Relaxed structures: Fm-3m Ni(100) on P-421c Pd4Se(100)

5 cells of Ni(100) on 1 of Pd4Se(100), with [031] along [010]; the film is strained by +3.5% and −4.2% in the plane and +0.4% along its normal. The learned potential PET-MAD placed the film on the substrate, for up to three pairs of terminations. DFT then relaxed up to 6 Å on each side of the interface, with the rest of the substrate held and the rest of the film rigid, and the same atoms of each slab alone.

The interface (Ni35Pd20Se5), relaxed in r2SCAN+rVV10:
60
Lattice="5.255 0 0 0 5.6772 0 0 0 38.4" pbc="T T F"
Se 2.663 2.848 7.067
Pd 3.904 4.776 7.915
Pd 4.542 1.968 8.331
Pd 1.958 0.989 8.518
Pd 1.343 3.781 8.889
Se 0.043 0.04 9.687
Pd 3.79 3.745 10.432
Pd 3.337 0.883 10.971
Pd 0.687 1.99 11.114
Pd 1.206 4.79 11.639
Se 2.627 2.839 12.348
Pd 4.037 4.797 13.022
Pd 4.581 1.958 13.565
Pd 1.953 0.88 13.757
Pd 1.38 3.746 14.312
Se 5.217 0.024 14.903
Pd 3.659 3.131 15.751
Pd 3.089 0.045 16.216
Pd 0.801 1.849 16.377
Pd 0.572 4.604 16.909
Se 2.936 2.013 17.718
Pd 4.776 0.885 18.826
Pd 3.954 3.944 18.835
Pd 2.008 0.008 18.927
Pd 1.159 3.028 18.989
Ni 0.365 4.815 20.806
Ni 3.528 0.254 20.927
Ni 1.419 1.403 20.934
Ni 4.581 2.53 20.873
Ni 2.501 3.714 20.942
Ni 5.1 0.829 22.623
Ni 3.01 1.977 22.618
Ni 0.903 3.11 22.614
Ni 4.077 4.247 22.621
Ni 1.939 5.378 22.627
Ni 3.532 0.272 24.365
Ni 1.428 1.403 24.366
Ni 4.583 2.545 24.365
Ni 2.479 3.674 24.362
Ni 0.379 4.81 24.377
Ni 5.107 0.838 26.11
Ni 3.005 1.973 26.11
Ni 0.903 3.109 26.11
Ni 4.056 4.244 26.11
Ni 1.954 5.38 26.11
Ni 3.531 0.27 27.851
Ni 1.429 1.406 27.851
Ni 4.582 2.541 27.851
Ni 2.48 3.677 27.851
Ni 0.378 4.812 27.851
Ni 5.107 0.838 29.592
Ni 3.005 1.973 29.592
Ni 0.903 3.109 29.592
Ni 4.056 4.244 29.592
Ni 1.954 5.38 29.592
Ni 3.531 0.27 31.333
Ni 1.429 1.406 31.333
Ni 4.582 2.541 31.333
Ni 2.48 3.677 31.333
Ni 0.378 4.812 31.333

The strained slab of Fm-3m Ni(100) alone (Ni35), relaxed in r2SCAN+rVV10:
35
Lattice="5.255 0 0 0 5.6772 0 0 0 24" pbc="T T F"
Ni 3.535 0.27 6.811
Ni 1.433 1.405 6.811
Ni 4.586 2.54 6.811
Ni 2.484 3.676 6.811
Ni 0.382 4.811 6.811
Ni 5.112 0.837 8.496
Ni 3.01 1.973 8.496
Ni 0.908 3.108 8.496
Ni 4.061 4.244 8.496
Ni 1.959 5.379 8.496
Ni 3.535 0.27 10.255
Ni 1.433 1.405 10.255
Ni 4.586 2.54 10.255
Ni 2.484 3.676 10.255
Ni 0.382 4.811 10.255
Ni 5.112 0.837 12
Ni 3.01 1.973 12
Ni 0.908 3.108 12
Ni 4.061 4.244 12
Ni 1.959 5.379 12
Ni 3.535 0.27 13.741
Ni 1.433 1.405 13.741
Ni 4.586 2.54 13.741
Ni 2.484 3.676 13.741
Ni 0.382 4.811 13.741
Ni 5.112 0.837 15.482
Ni 3.01 1.973 15.482
Ni 0.908 3.108 15.482
Ni 4.061 4.244 15.482
Ni 1.959 5.379 15.482
Ni 3.535 0.27 17.223
Ni 1.433 1.405 17.223
Ni 4.586 2.54 17.223
Ni 2.484 3.676 17.223
Ni 0.382 4.811 17.223

The interface (Ni35Pd20Se5), relaxed in r2SCAN+rVV10:
60
Lattice="5.255 0 0 0 5.6772 0 0 0 38.4" pbc="T T F"
Pd 3.844 4.692 7.205
Pd 4.522 2.062 7.756
Pd 2.035 1.083 7.912
Pd 1.436 3.742 8.173
Se 0.074 5.673 8.79
Pd 3.772 3.767 9.718
Pd 3.406 0.884 10.247
Pd 0.714 1.993 10.361
Pd 1.185 4.824 10.872
Se 2.608 2.839 11.615
Pd 4.037 4.797 12.272
Pd 4.581 1.958 12.815
Pd 1.953 0.88 13.007
Pd 1.41 3.719 13.551
Se 0.017 0.04 14.232
Pd 3.891 3.748 14.865
Pd 3.286 0.931 15.375
Pd 0.616 1.954 15.856
Pd 1.282 4.827 16.172
Se 2.691 2.829 16.783
Pd 4.038 4.907 17.374
Pd 2.153 0.983 18.489
Pd 4.4 2.494 18.649
Pd 1.558 3.764 18.759
Se 0.024 0.134 19.177
Ni 0.748 1.931 20.712
Ni 4.908 4.145 20.729
Ni 3.797 0.823 20.753
Ni 2.843 3.034 20.778
Ni 1.792 5.304 20.807
Ni 0.173 0.218 22.492
Ni 2.278 1.345 22.504
Ni 4.401 2.484 22.488
Ni 1.25 3.606 22.481
Ni 3.351 4.748 22.5
Ni 3.866 0.772 24.233
Ni 0.707 1.916 24.241
Ni 2.815 3.048 24.23
Ni 4.925 4.178 24.233
Ni 1.76 5.324 24.228
Ni 0.187 0.209 25.977
Ni 2.289 1.345 25.977
Ni 4.391 2.48 25.977
Ni 1.238 3.616 25.977
Ni 3.34 4.751 25.977
Ni 3.865 0.777 27.718
Ni 0.712 1.913 27.718
Ni 2.814 3.048 27.718
Ni 4.916 4.184 27.718
Ni 1.763 5.319 27.718
Ni 0.187 0.209 29.459
Ni 2.289 1.345 29.459
Ni 4.391 2.48 29.459
Ni 1.238 3.616 29.459
Ni 3.34 4.751 29.459
Ni 3.865 0.777 31.2
Ni 0.712 1.913 31.2
Ni 2.814 3.048 31.2
Ni 4.916 4.184 31.2
Ni 1.763 5.319 31.2
